Relaxed structures from a DFT study of a neutral Ga atom on Al's site in H-covered AlN(0001); H on three top atoms in four

They can include metastable forms, forms that only their symmetry keeps from distorting, and reference structures, such as a clean host or a free molecule. Many lattices were held, and may come from another functional. Learned potentials proposed many of the starting structures, and made any amorphous part.

A slab (59 Al, 3 B, 9 F, 1 Ga, 18 H and 60 N atoms), relaxed in r2SCAN+rVV10 with the first 45 atoms held:
150
Lattice="10.7519 0 0 -5.3759 9.3114 0 0 0 27.5" pbc="T T F"
F 0.502 0.077 6
F 2.504 1.078 6
F 7.746 1.948 6
F 5.878 3.181 6
F 7.88 4.182 6
F 2.37 5.052 6
F 0.502 6.285 6
F 2.504 7.286 6
F -3.006 8.156 6
B 1.792 0 6.457
B 7.168 3.104 6.457
B 1.792 6.208 6.457
H 7.168 0 6.987
H -0.896 1.552 6.987
H 4.48 1.552 6.987
H 1.792 3.104 6.987
H -0.896 4.656 6.987
H 4.48 4.656 6.987
H -3.584 6.208 6.987
H -0.896 7.76 6.987
H 4.48 7.76 6.987
N 1.792 0 7.997
N 7.168 0 7.997
N -0.896 1.552 7.997
N 4.48 1.552 7.997
N 1.792 3.104 7.997
N 7.168 3.104 7.997
N -0.896 4.656 7.997
N 4.48 4.656 7.997
N -3.584 6.208 7.997
N 1.792 6.208 7.997
N -0.896 7.76 7.997
N 4.48 7.76 7.997
Al 3.584 0 8.585
Al 8.96 0 8.585
Al 0.896 1.552 8.585
Al 6.272 1.552 8.585
Al -1.792 3.104 8.585
Al 3.584 3.104 8.585
Al 0.896 4.656 8.585
Al 6.272 4.656 8.585
Al -1.792 6.208 8.585
Al 3.584 6.208 8.585
Al -4.48 7.76 8.585
Al 0.896 7.76 8.585
N 3.592 0 10.469
N 8.961 0 10.464
N 6.268 1.546 10.471
N 0.892 1.558 10.471
N -1.784 3.104 10.468
N 3.585 3.104 10.464
N 0.892 4.65 10.47
N 6.267 4.661 10.471
N -1.791 6.207 10.464
N 3.592 6.208 10.469
N 0.892 7.765 10.47
N 6.268 7.753 10.471
Al 1.794 0 11.075
Al 7.166 0 11.089
Al 4.48 1.549 11.094
Al -0.896 1.555 11.094
Al 1.791 3.104 11.09
Al 7.17 3.104 11.076
Al -0.895 4.652 11.093
Al 4.48 4.659 11.094
Al 1.794 6.207 11.075
Al 7.166 6.207 11.089
Al -0.896 7.763 11.094
Al 4.48 7.756 11.094
N 1.795 0 12.963
N 7.169 0 12.964
N 4.478 1.55 12.974
N 9.853 1.554 12.973
N 1.794 3.103 12.966
N 7.172 3.103 12.964
N -0.898 4.653 12.973
N 4.477 4.657 12.974
N -3.583 6.206 12.964
N 1.796 6.207 12.964
N -0.899 7.761 12.973
N 4.478 7.757 12.973
Al 3.582 0 13.598
Al 8.957 0 13.583
Al 0.898 1.553 13.579
Al 6.274 1.551 13.58
Al 3.582 3.103 13.587
Al 8.958 3.103 13.599
Al 0.898 4.655 13.579
Al 6.273 4.656 13.58
Al -1.795 6.207 13.583
Al 3.582 6.207 13.599
Al -4.477 7.758 13.578
Al 0.898 7.76 13.578
N 3.583 -0.001 15.501
N 8.957 0.001 15.455
N 0.897 1.552 15.454
N 6.272 1.55 15.455
N -1.792 3.103 15.504
N 3.582 3.103 15.462
N 0.897 4.654 15.454
N 6.272 4.656 15.455
N -1.794 6.206 15.455
N 3.583 6.207 15.501
N -4.478 7.757 15.453
N 0.897 7.761 15.453
Al 7.167 0 16.108
Al -0.881 1.526 16.076
Al 4.494 1.577 16.083
Al 1.794 3.103 16.11
Al 7.137 3.103 16.077
Al 4.493 4.629 16.083
Al -0.881 4.68 16.076
Al 1.763 6.207 16.074
Al 7.167 6.206 16.108
Al -0.882 7.733 16.072
Al 4.494 7.784 16.072
Al -3.613 9.31 16.074
N 4.503 1.532 17.967
N 9.859 1.539 17.967
N 1.755 3.103 17.958
N 7.155 3.103 17.966
N -0.893 4.667 17.967
N 4.503 4.673 17.967
N -3.581 6.208 17.961
N 1.779 6.208 17.964
N -0.889 7.74 17.961
N 4.486 7.777 17.961
N -3.597 9.309 17.963
N 1.794 9.309 17.961
Al 8.959 3.103 18.235
Al 3.582 6.218 18.236
Al -1.794 9.299 18.234
Al 8.938 -0.001 18.671
Al 6.286 1.531 18.674
Al 0.901 1.563 18.67
Al 0.901 4.642 18.67
Al 6.286 4.676 18.673
Al -1.813 6.207 18.672
Al 6.28 7.739 18.668
Al 0.905 7.777 18.669
Ga 3.555 3.102 18.771
H 0.923 1.551 20.25
H 0.893 7.766 20.248
H 6.269 7.75 20.248
H 3.58 9.309 20.25
H 6.273 1.558 20.254
H 3.595 3.104 20.309
H 6.273 4.649 20.253
H 0.926 4.655 20.251
H -1.797 6.21 20.251

A slab (59 Al, 3 B, 9 F, 1 Ga, 18 H and 60 N atoms), relaxed in r2SCAN+rVV10 with the first 45 atoms held:
150
Lattice="10.7519 0 0 -5.3759 9.3114 0 0 0 27.5" pbc="T T F"
F 0.502 0.077 6
F 2.504 1.078 6
F 7.746 1.948 6
F 5.878 3.181 6
F 7.88 4.182 6
F 2.37 5.052 6
F 0.502 6.285 6
F 2.504 7.286 6
F -3.006 8.156 6
B 1.792 0 6.457
B 7.168 3.104 6.457
B 1.792 6.208 6.457
H 7.168 0 6.987
H -0.896 1.552 6.987
H 4.48 1.552 6.987
H 1.792 3.104 6.987
H -0.896 4.656 6.987
H 4.48 4.656 6.987
H -3.584 6.208 6.987
H -0.896 7.76 6.987
H 4.48 7.76 6.987
N 1.792 0 7.997
N 7.168 0 7.997
N -0.896 1.552 7.997
N 4.48 1.552 7.997
N 1.792 3.104 7.997
N 7.168 3.104 7.997
N -0.896 4.656 7.997
N 4.48 4.656 7.997
N -3.584 6.208 7.997
N 1.792 6.208 7.997
N -0.896 7.76 7.997
N 4.48 7.76 7.997
Al 3.584 0 8.585
Al 8.96 0 8.585
Al 0.896 1.552 8.585
Al 6.272 1.552 8.585
Al -1.792 3.104 8.585
Al 3.584 3.104 8.585
Al 0.896 4.656 8.585
Al 6.272 4.656 8.585
Al -1.792 6.208 8.585
Al 3.584 6.208 8.585
Al -4.48 7.76 8.585
Al 0.896 7.76 8.585
N 3.592 0 10.469
N 8.961 0 10.464
N 6.268 1.546 10.471
N 0.892 1.558 10.471
N -1.784 3.104 10.469
N 3.585 3.104 10.464
N 0.892 4.65 10.47
N 6.268 4.661 10.471
N -1.791 6.208 10.464
N 3.592 6.208 10.469
N 0.892 7.765 10.47
N 6.268 7.753 10.471
Al 1.794 0 11.075
Al 7.166 0 11.089
Al 4.48 1.549 11.094
Al -0.896 1.555 11.094
Al 1.79 3.104 11.09
Al 7.17 3.104 11.076
Al -0.895 4.653 11.093
Al 4.48 4.659 11.094
Al 1.794 6.208 11.076
Al 7.166 6.208 11.09
Al -0.896 7.763 11.094
Al 4.48 7.756 11.094
N 1.796 0 12.963
N 7.169 0 12.965
N 4.478 1.55 12.973
N -0.898 1.554 12.975
N 1.794 3.104 12.965
N 7.172 3.104 12.964
N -0.898 4.654 12.974
N 4.478 4.658 12.974
N -3.582 6.207 12.965
N 1.796 6.208 12.964
N -0.898 7.762 12.973
N 4.478 7.757 12.974
Al 3.582 0 13.599
Al 8.957 0 13.585
Al 0.899 1.553 13.58
Al 6.274 1.551 13.58
Al 3.582 3.103 13.584
Al 8.959 3.104 13.599
Al 0.898 4.655 13.58
Al 6.274 4.657 13.58
Al -1.794 6.208 13.585
Al 3.583 6.208 13.599
Al -4.477 7.759 13.58
Al 0.898 7.76 13.58
N 3.584 0 15.501
N 8.958 0 15.458
N 0.898 1.552 15.455
N 6.273 1.551 15.455
N -1.792 3.104 15.502
N 3.583 3.103 15.458
N 0.898 4.654 15.455
N 6.274 4.657 15.455
N -1.793 6.209 15.458
N 3.584 6.207 15.5
N -4.478 7.759 15.455
N 0.897 7.761 15.455
Al 1.766 0 16.081
Al 7.167 0 16.109
Al -0.881 1.527 16.075
Al 4.494 1.574 16.08
Al 1.792 3.103 16.109
Al 7.139 3.103 16.077
Al 4.495 4.631 16.075
Al -0.881 4.681 16.076
Al -3.583 6.208 16.109
Al 1.763 6.208 16.076
Al -0.882 7.737 16.08
Al 4.495 7.784 16.076
N 1.732 0 17.972
N 7.167 0 17.962
N 9.858 1.542 17.964
N 4.509 1.603 17.971
N 1.792 3.103 17.962
N 7.159 3.107 17.966
N 4.487 4.649 17.964
N -0.888 4.662 17.965
N -3.584 6.208 17.962
N 1.783 6.204 17.965
N -0.866 7.709 17.971
N 4.482 7.768 17.965
Al -1.792 3.104 18.237
Al 3.584 6.207 18.239
Ga 3.583 0 18.316
Al 8.94 0 18.671
Al 6.297 1.539 18.683
Al 0.895 1.581 18.683
Al 3.56 3.119 18.682
Al 0.906 4.638 18.672
Al 6.282 4.673 18.672
Al -1.816 6.192 18.683
Al 6.27 7.73 18.683
Al 0.921 7.772 18.683
H 8.965 0 20.248
H 0.894 4.66 20.25
H 6.268 4.652 20.25
H 6.297 1.548 20.261
H 0.886 1.577 20.26
H 3.568 3.125 20.26
H -1.808 6.187 20.26
H 6.262 7.734 20.261
H 0.922 7.763 20.261

A slab (59 Al, 3 B, 9 F, 1 Ga, 18 H and 60 N atoms), relaxed in r2SCAN+rVV10 with the first 45 atoms held:
150
Lattice="10.7519 0 0 -5.3759 9.3114 0 0 0 27.5" pbc="T T F"
F 0.502 0.077 6
F 2.504 1.078 6
F 7.746 1.948 6
F 5.878 3.181 6
F 7.88 4.182 6
F 2.37 5.052 6
F 0.502 6.285 6
F 2.504 7.286 6
F -3.006 8.156 6
B 1.792 0 6.457
B 7.168 3.104 6.457
B 1.792 6.208 6.457
H 7.168 0 6.987
H -0.896 1.552 6.987
H 4.48 1.552 6.987
H 1.792 3.104 6.987
H -0.896 4.656 6.987
H 4.48 4.656 6.987
H -3.584 6.208 6.987
H -0.896 7.76 6.987
H 4.48 7.76 6.987
N 1.792 0 7.997
N 7.168 0 7.997
N -0.896 1.552 7.997
N 4.48 1.552 7.997
N 1.792 3.104 7.997
N 7.168 3.104 7.997
N -0.896 4.656 7.997
N 4.48 4.656 7.997
N -3.584 6.208 7.997
N 1.792 6.208 7.997
N -0.896 7.76 7.997
N 4.48 7.76 7.997
Al 3.584 0 8.585
Al 8.96 0 8.585
Al 0.896 1.552 8.585
Al 6.272 1.552 8.585
Al -1.792 3.104 8.585
Al 3.584 3.104 8.585
Al 0.896 4.656 8.585
Al 6.272 4.656 8.585
Al -1.792 6.208 8.585
Al 3.584 6.208 8.585
Al -4.48 7.76 8.585
Al 0.896 7.76 8.585
N 3.591 0 10.47
N 8.961 0 10.464
N 6.268 1.546 10.471
N 0.891 1.558 10.47
N -1.784 3.104 10.469
N 3.584 3.104 10.465
N 0.892 4.65 10.47
N 6.267 4.662 10.47
N -1.791 6.207 10.463
N 3.591 6.208 10.469
N 0.892 7.765 10.47
N 6.267 7.753 10.47
Al 1.792 0 11.075
Al 4.48 1.549 11.096
Al -0.896 1.555 11.095
Al 1.789 3.104 11.089
Al 7.17 3.105 11.075
Al -0.896 4.653 11.094
Al 4.48 4.66 11.093
Al 1.794 6.208 11.076
Al 7.166 6.208 11.09
Al -0.896 7.762 11.093
Al 4.48 7.756 11.094
Al 1.79 9.31 11.089
N 1.793 0 12.961
N 4.478 1.55 12.977
N 9.853 1.554 12.976
N 1.791 3.104 12.964
N 7.173 3.105 12.962
N -0.899 4.653 12.974
N 4.478 4.66 12.972
N -3.583 6.207 12.966
N 1.795 6.207 12.966
N -0.898 7.76 12.971
N 4.477 7.757 12.974
N 1.794 9.309 12.964
Al 8.957 -0.001 13.586
Al 0.898 1.553 13.582
Al 6.277 1.551 13.576
Al 3.58 3.106 13.58
Al 8.959 3.104 13.6
Al 0.897 4.655 13.581
Al 6.273 4.656 13.579
Al -1.794 6.208 13.585
Al 3.582 6.208 13.6
Al -4.478 7.759 13.58
Al 0.897 7.76 13.582
Al -1.796 9.309 13.594
N 6.317 1.55 15.447
N 3.559 3.142 15.45
N 0.898 1.553 15.46
N -1.788 3.105 15.504
N 0.893 4.658 15.457
N 6.272 4.655 15.456
N -1.795 6.203 15.458
N 3.581 6.213 15.503
N 0.895 7.762 15.46
N 6.269 7.756 15.456
N -1.816 9.273 15.489
N 3.586 9.31 15.46
Al -0.881 1.527 16.08
Ga 4.495 1.578 16.112
Al 1.783 3.109 16.115
Al 7.147 3.109 16.081
Al 4.494 4.641 16.08
Al -0.882 4.681 16.078
Al 1.763 6.209 16.081
Al 7.167 6.207 16.107
Al -0.884 7.729 16.082
Al 4.494 7.783 16.078
Al -3.618 9.306 16.083
Al 1.799 9.307 16.115
N 1.78 -0.001 17.972
N 7.168 0.002 17.968
N -0.89 1.542 17.972
N 1.792 3.106 17.968
N 7.156 3.105 17.969
N 4.485 4.647 17.969
N -0.891 4.667 17.968
N 1.779 6.209 17.973
N 7.167 6.208 17.96
N -0.891 7.75 17.971
N 4.486 7.769 17.969
N 4.485 1.562 18.069
Al -1.792 3.105 18.245
Al 3.583 6.209 18.247
Al -1.798 9.302 18.28
Al 6.303 1.537 18.707
Al 0.907 1.571 18.678
Al 3.554 3.124 18.705
Al 0.902 4.64 18.679
Al 6.282 4.675 18.673
Al -1.815 6.206 18.674
Al 6.281 7.739 18.675
Al 0.905 7.779 18.678
Al 3.565 9.31 18.678
H 0.91 1.554 20.257
H 6.355 1.566 20.283
H 3.553 3.183 20.282
H 0.882 4.656 20.257
H 6.272 4.659 20.252
H -1.801 6.211 20.252
H -4.474 7.753 20.254
H 0.889 7.774 20.256
H 3.59 9.301 20.256

A slab (59 Al, 3 B, 9 F, 1 Ga, 18 H and 60 N atoms), relaxed in r2SCAN+rVV10 with the first 45 atoms held:
150
Lattice="10.7519 0 0 -5.3759 9.3114 0 0 0 27.5" pbc="T T F"
F 0.502 0.077 6
F 2.504 1.078 6
F 7.746 1.948 6
F 5.878 3.181 6
F 7.88 4.182 6
F 2.37 5.052 6
F 0.502 6.285 6
F 2.504 7.286 6
F -3.006 8.156 6
B 1.792 0 6.457
B 7.168 3.104 6.457
B 1.792 6.208 6.457
H 7.168 0 6.987
H -0.896 1.552 6.987
H 4.48 1.552 6.987
H 1.792 3.104 6.987
H -0.896 4.656 6.987
H 4.48 4.656 6.987
H -3.584 6.208 6.987
H -0.896 7.76 6.987
H 4.48 7.76 6.987
N 1.792 0 7.997
N 7.168 0 7.997
N -0.896 1.552 7.997
N 4.48 1.552 7.997
N 1.792 3.104 7.997
N 7.168 3.104 7.997
N -0.896 4.656 7.997
N 4.48 4.656 7.997
N -3.584 6.208 7.997
N 1.792 6.208 7.997
N -0.896 7.76 7.997
N 4.48 7.76 7.997
Al 3.584 0 8.585
Al 8.96 0 8.585
Al 0.896 1.552 8.585
Al 6.272 1.552 8.585
Al -1.792 3.104 8.585
Al 3.584 3.104 8.585
Al 0.896 4.656 8.585
Al 6.272 4.656 8.585
Al -1.792 6.208 8.585
Al 3.584 6.208 8.585
Al -4.48 7.76 8.585
Al 0.896 7.76 8.585
N 3.592 0 10.468
N 8.961 -0.001 10.464
N 6.268 1.546 10.47
N 0.892 1.558 10.471
N -1.785 3.104 10.468
N 3.585 3.104 10.464
N 0.892 4.65 10.471
N 6.268 4.661 10.471
N -1.791 6.208 10.464
N 3.592 6.208 10.468
N 0.891 7.765 10.47
N 6.268 7.753 10.471
Al 7.166 0 11.09
Al 4.481 1.548 11.093
Al -0.897 1.555 11.093
Al 1.79 3.104 11.092
Al 7.17 3.104 11.077
Al -0.896 4.653 11.092
Al 4.48 4.66 11.093
Al 1.794 6.208 11.075
Al 7.166 6.207 11.09
Al -0.896 7.763 11.095
Al 4.48 7.756 11.095
Al -3.582 9.31 11.075
N 7.169 0 12.965
N 4.479 1.548 12.972
N 9.851 1.554 12.972
N 1.793 3.103 12.97
N 7.172 3.103 12.965
N -0.9 4.653 12.972
N 4.479 4.659 12.972
N -3.582 6.207 12.965
N 1.797 6.209 12.962
N -0.899 7.762 12.976
N 4.478 7.757 12.976
N -3.579 9.309 12.962
Al 3.582 0.001 13.6
Al 8.956 -0.001 13.586
Al 0.896 1.549 13.576
Al 6.274 1.55 13.581
Al -1.792 3.103 13.6
Al 3.585 3.103 13.581
Al 0.896 4.658 13.576
Al 6.274 4.656 13.581
Al -1.795 6.207 13.585
Al 3.582 6.207 13.601
Al -4.477 7.757 13.581
Al 0.899 7.76 13.58
N 0.875 1.513 15.445
N 3.627 3.103 15.449
N 0.875 4.693 15.446
N 3.583 0.001 15.507
N 6.278 1.549 15.457
N -1.79 3.104 15.506
N 6.278 4.658 15.456
N -1.798 6.211 15.459
N 3.583 6.205 15.505
N 0.896 7.765 15.456
N 6.272 7.753 15.457
N 3.578 9.307 15.459
Al 7.167 0 16.111
Al 9.862 1.521 16.083
Al 4.503 1.572 16.084
Ga 1.791 3.102 16.143
Al 7.14 3.103 16.078
Al 4.503 4.635 16.083
Al -0.889 4.685 16.083
Al -3.584 6.207 16.111
Al 1.763 6.217 16.083
Al -0.882 7.736 16.077
Al 4.494 7.782 16.077
Al -3.613 9.301 16.084
N 7.167 -0.001 17.963
N -0.89 1.541 17.974
N 4.487 1.562 17.975
N 1.792 3.103 18.049
N 7.156 3.103 17.968
N 4.486 4.645 17.974
N -0.89 4.666 17.974
N -3.584 6.207 17.963
N 1.779 6.207 17.975
N -0.89 7.749 17.967
N 4.486 7.769 17.967
N -3.596 9.31 17.975
Al 3.584 -0.001 18.245
Al -1.792 3.103 18.244
Al 3.584 6.207 18.246
Al 6.286 1.533 18.678
Al 0.897 1.554 18.705
Al 3.581 3.103 18.705
Al 0.898 4.652 18.705
Al 6.286 4.674 18.678
Al -1.815 6.21 18.677
Al 6.281 7.737 18.678
Al 0.905 7.78 18.677
Al 3.561 9.308 18.677
H 0.874 1.514 20.283
H 6.287 1.548 20.257
H 3.626 3.106 20.283
H 0.878 4.692 20.283
H 6.285 4.659 20.256
H -1.803 6.22 20.256
H 6.268 7.744 20.257
H 0.891 7.773 20.256
H 3.574 9.301 20.255

A slab (59 Al, 3 B, 9 F, 1 Ga, 18 H and 60 N atoms), relaxed in r2SCAN+rVV10 with the first 45 atoms held:
150
Lattice="10.7519 0 0 -5.3759 9.3114 0 0 0 27.5" pbc="T T F"
F 0.502 0.077 6
F 2.504 1.078 6
F 7.746 1.948 6
F 5.878 3.181 6
F 7.88 4.182 6
F 2.37 5.052 6
F 0.502 6.285 6
F 2.504 7.286 6
F -3.006 8.156 6
B 1.792 0 6.457
B 7.168 3.104 6.457
B 1.792 6.208 6.457
H 7.168 0 6.987
H -0.896 1.552 6.987
H 4.48 1.552 6.987
H 1.792 3.104 6.987
H -0.896 4.656 6.987
H 4.48 4.656 6.987
H -3.584 6.208 6.987
H -0.896 7.76 6.987
H 4.48 7.76 6.987
N 1.792 0 7.997
N 7.168 0 7.997
N -0.896 1.552 7.997
N 4.48 1.552 7.997
N 1.792 3.104 7.997
N 7.168 3.104 7.997
N -0.896 4.656 7.997
N 4.48 4.656 7.997
N -3.584 6.208 7.997
N 1.792 6.208 7.997
N -0.896 7.76 7.997
N 4.48 7.76 7.997
Al 3.584 0 8.585
Al 8.96 0 8.585
Al 0.896 1.552 8.585
Al 6.272 1.552 8.585
Al -1.792 3.104 8.585
Al 3.584 3.104 8.585
Al 0.896 4.656 8.585
Al 6.272 4.656 8.585
Al -1.792 6.208 8.585
Al 3.584 6.208 8.585
Al -4.48 7.76 8.585
Al 0.896 7.76 8.585
N 8.961 0 10.465
N 6.271 1.546 10.469
N 0.89 1.555 10.469
N -1.784 3.104 10.471
N 3.585 3.104 10.467
N 0.89 4.652 10.469
N 6.27 4.662 10.469
N -1.791 6.207 10.465
N 3.591 6.21 10.467
N 0.892 7.765 10.473
N 6.268 7.753 10.473
N -1.785 9.309 10.468
Al 1.794 0 11.077
Al 7.167 -0.001 11.091
Al 4.482 1.545 11.087
Al -0.897 1.555 11.096
Al 1.786 3.104 11.084
Al 7.17 3.104 11.077
Al -0.896 4.653 11.095
Al 4.482 4.663 11.088
Al -3.585 6.208 11.091
Al 1.794 6.207 11.076
Al -0.896 7.762 11.095
Al 4.48 7.757 11.096
N 1.796 0.001 12.968
N 4.502 1.508 12.961
N 9.848 1.553 12.977
N 1.746 3.103 12.953
N 7.17 3.104 12.968
N -0.903 4.655 12.977
N 4.501 4.699 12.961
N -3.578 6.211 12.968
N 1.796 6.206 12.968
N -0.897 7.756 12.977
N 4.479 7.763 12.977
N 1.797 9.307 12.968
Al 8.957 0 13.588
Al 0.89 1.548 13.585
Al 6.282 1.546 13.584
Ga 3.582 3.102 13.602
Al 8.958 3.104 13.602
Al 0.89 4.659 13.585
Al 6.282 4.661 13.584
Al -1.794 6.208 13.588
Al 3.583 6.217 13.604
Al -4.477 7.759 13.583
Al 0.899 7.758 13.583
Al -1.793 9.302 13.603
N 3.585 0 15.508
N 8.959 0 15.463
N 0.897 1.553 15.462
N 6.273 1.55 15.461
N 3.583 3.103 15.527
N 8.959 3.104 15.507
N 0.897 4.654 15.463
N 6.273 4.657 15.461
N -1.793 6.208 15.463
N 3.584 6.207 15.508
N -4.478 7.76 15.461
N 0.898 7.759 15.461
Al 1.766 0.001 16.086
Al -0.883 1.527 16.083
Al 4.5 1.567 16.098
Al 1.783 3.104 16.128
Al 7.139 3.104 16.084
Al 4.5 4.64 16.098
Al -0.883 4.68 16.084
Al -3.583 6.209 16.113
Al 1.765 6.207 16.086
Al -0.881 7.735 16.083
Al 4.495 7.784 16.083
Al 1.793 9.31 16.112
N 1.78 0 17.977
N 7.167 0 17.965
N 9.861 1.541 17.974
N 4.488 1.557 17.988
N 1.787 3.104 17.979
N 7.154 3.104 17.974
N -0.891 4.666 17.975
N 4.488 4.651 17.987
N -3.584 6.207 17.965
N 1.78 6.208 17.977
N -0.89 7.748 17.973
N 4.486 7.771 17.973
Al 8.958 3.104 18.248
Al 3.583 6.211 18.259
Al -1.793 9.307 18.258
Al 8.937 0 18.679
Al 6.286 1.533 18.686
Al 0.904 1.568 18.686
Al 3.562 3.104 18.686
Al 0.903 4.639 18.687
Al 6.286 4.675 18.686
Al -1.814 6.207 18.68
Al 6.282 7.74 18.679
Al 0.906 7.779 18.68
H 0.892 1.547 20.264
H 6.293 1.55 20.265
H 3.579 3.104 20.264
H 0.891 4.661 20.265
H 6.293 4.658 20.264
H -1.798 6.213 20.258
H 6.272 7.749 20.258
H 0.896 7.77 20.259
H 3.577 9.307 20.257

A slab (59 Al, 3 B, 9 F, 1 Ga, 18 H and 60 N atoms), relaxed in r2SCAN+rVV10 with the first 45 atoms held:
150
Lattice="10.7519 0 0 -5.3759 9.3114 0 0 0 27.5" pbc="T T F"
F 0.502 0.077 6
F 2.504 1.078 6
F 7.746 1.948 6
F 5.878 3.181 6
F 7.88 4.182 6
F 2.37 5.052 6
F 0.502 6.285 6
F 2.504 7.286 6
F -3.006 8.156 6
B 1.792 0 6.457
B 7.168 3.104 6.457
B 1.792 6.208 6.457
H 7.168 0 6.987
H -0.896 1.552 6.987
H 4.48 1.552 6.987
H 1.792 3.104 6.987
H -0.896 4.656 6.987
H 4.48 4.656 6.987
H -3.584 6.208 6.987
H -0.896 7.76 6.987
H 4.48 7.76 6.987
N 1.792 0 7.997
N 7.168 0 7.997
N -0.896 1.552 7.997
N 4.48 1.552 7.997
N 1.792 3.104 7.997
N 7.168 3.104 7.997
N -0.896 4.656 7.997
N 4.48 4.656 7.997
N -3.584 6.208 7.997
N 1.792 6.208 7.997
N -0.896 7.76 7.997
N 4.48 7.76 7.997
Al 3.584 0 8.585
Al 8.96 0 8.585
Al 0.896 1.552 8.585
Al 6.272 1.552 8.585
Al -1.792 3.104 8.585
Al 3.584 3.104 8.585
Al 0.896 4.656 8.585
Al 6.272 4.656 8.585
Al -1.792 6.208 8.585
Al 3.584 6.208 8.585
Al -4.48 7.76 8.585
Al 0.896 7.76 8.585
N 3.591 0 10.473
N 8.961 0 10.466
N 6.27 1.546 10.469
N 0.89 1.56 10.469
N -1.784 3.104 10.47
N 3.584 3.106 10.463
N 0.892 4.65 10.472
N 6.267 4.661 10.472
N -1.792 6.205 10.463
N 3.592 6.208 10.47
N 0.894 7.765 10.469
N 6.266 7.751 10.469
Al 1.789 0 11.069
Al 7.166 0 11.091
Al -0.897 1.556 11.096
Al 4.482 1.552 11.088
Al 1.79 3.104 11.091
Al 7.171 3.104 11.076
Al -0.896 4.652 11.095
Al 4.48 4.66 11.095
Al 1.795 6.207 11.076
Al 7.166 6.208 11.091
Al -0.894 7.759 11.088
Al 4.479 7.756 11.095
N 1.749 0 12.952
N 7.168 0 12.969
N 4.5 1.59 12.962
N 9.848 1.556 12.977
N 1.794 3.103 12.969
N 7.175 3.108 12.967
N -0.897 4.649 12.977
N 4.479 4.663 12.977
N -3.582 6.209 12.969
N 1.799 6.204 12.967
N -0.876 7.722 12.962
N 4.473 7.756 12.977
Ga 3.58 0 13.62
Al 8.956 0 13.588
Al 0.89 1.557 13.585
Al 6.282 1.556 13.585
Al 3.582 3.113 13.59
Al 8.958 3.104 13.602
Al 0.898 4.655 13.583
Al 6.274 4.657 13.583
Al -1.794 6.199 13.59
Al 3.582 6.208 13.602
Al 0.906 7.755 13.585
Al 6.266 7.754 13.585
N 8.957 0 15.463
N 0.897 1.552 15.462
N 6.273 1.552 15.462
N -1.792 3.104 15.506
N 3.584 3.104 15.464
N 0.898 4.654 15.46
N 6.274 4.658 15.46
N -1.792 6.208 15.464
N 3.584 6.207 15.506
N -4.479 7.759 15.462
N 0.897 7.76 15.461
N 3.584 0 15.58
Al 1.752 0 16.102
Al 7.167 0 16.115
Al -0.883 1.528 16.083
Al 4.501 1.586 16.1
Al 1.793 3.103 16.114
Al 7.141 3.105 16.084
Al 4.495 4.633 16.084
Al -0.881 4.679 16.084
Al -3.583 6.209 16.115
Al 1.765 6.206 16.084
Al -0.875 7.725 16.1
Al 4.493 7.783 16.083
N 1.775 0 17.989
N 7.166 0 17.968
N -0.89 1.542 17.973
N 4.489 1.567 17.988
N 1.793 3.103 17.968
N 7.157 3.104 17.974
N 4.487 4.646 17.973
N -0.889 4.665 17.974
N -3.583 6.208 17.968
N 1.781 6.207 17.974
N -0.886 7.744 17.988
N 4.486 7.77 17.973
Al 3.585 0 18.24
Al -1.791 3.104 18.251
Al 3.584 6.207 18.251
Al 8.938 0 18.679
Al 6.287 1.535 18.688
Al 0.904 1.573 18.687
Al 3.563 3.108 18.687
Al 0.907 4.637 18.681
Al 6.283 4.674 18.681
Al -1.813 6.204 18.687
Al 6.28 7.738 18.688
Al 0.911 7.776 18.688
H 8.959 0 20.257
H 6.293 1.55 20.266
H 0.888 1.572 20.266
H 3.572 3.122 20.265
H 0.898 4.655 20.259
H 6.272 4.656 20.259
H -1.804 6.191 20.265
H 6.264 7.74 20.266
H 0.918 7.761 20.266
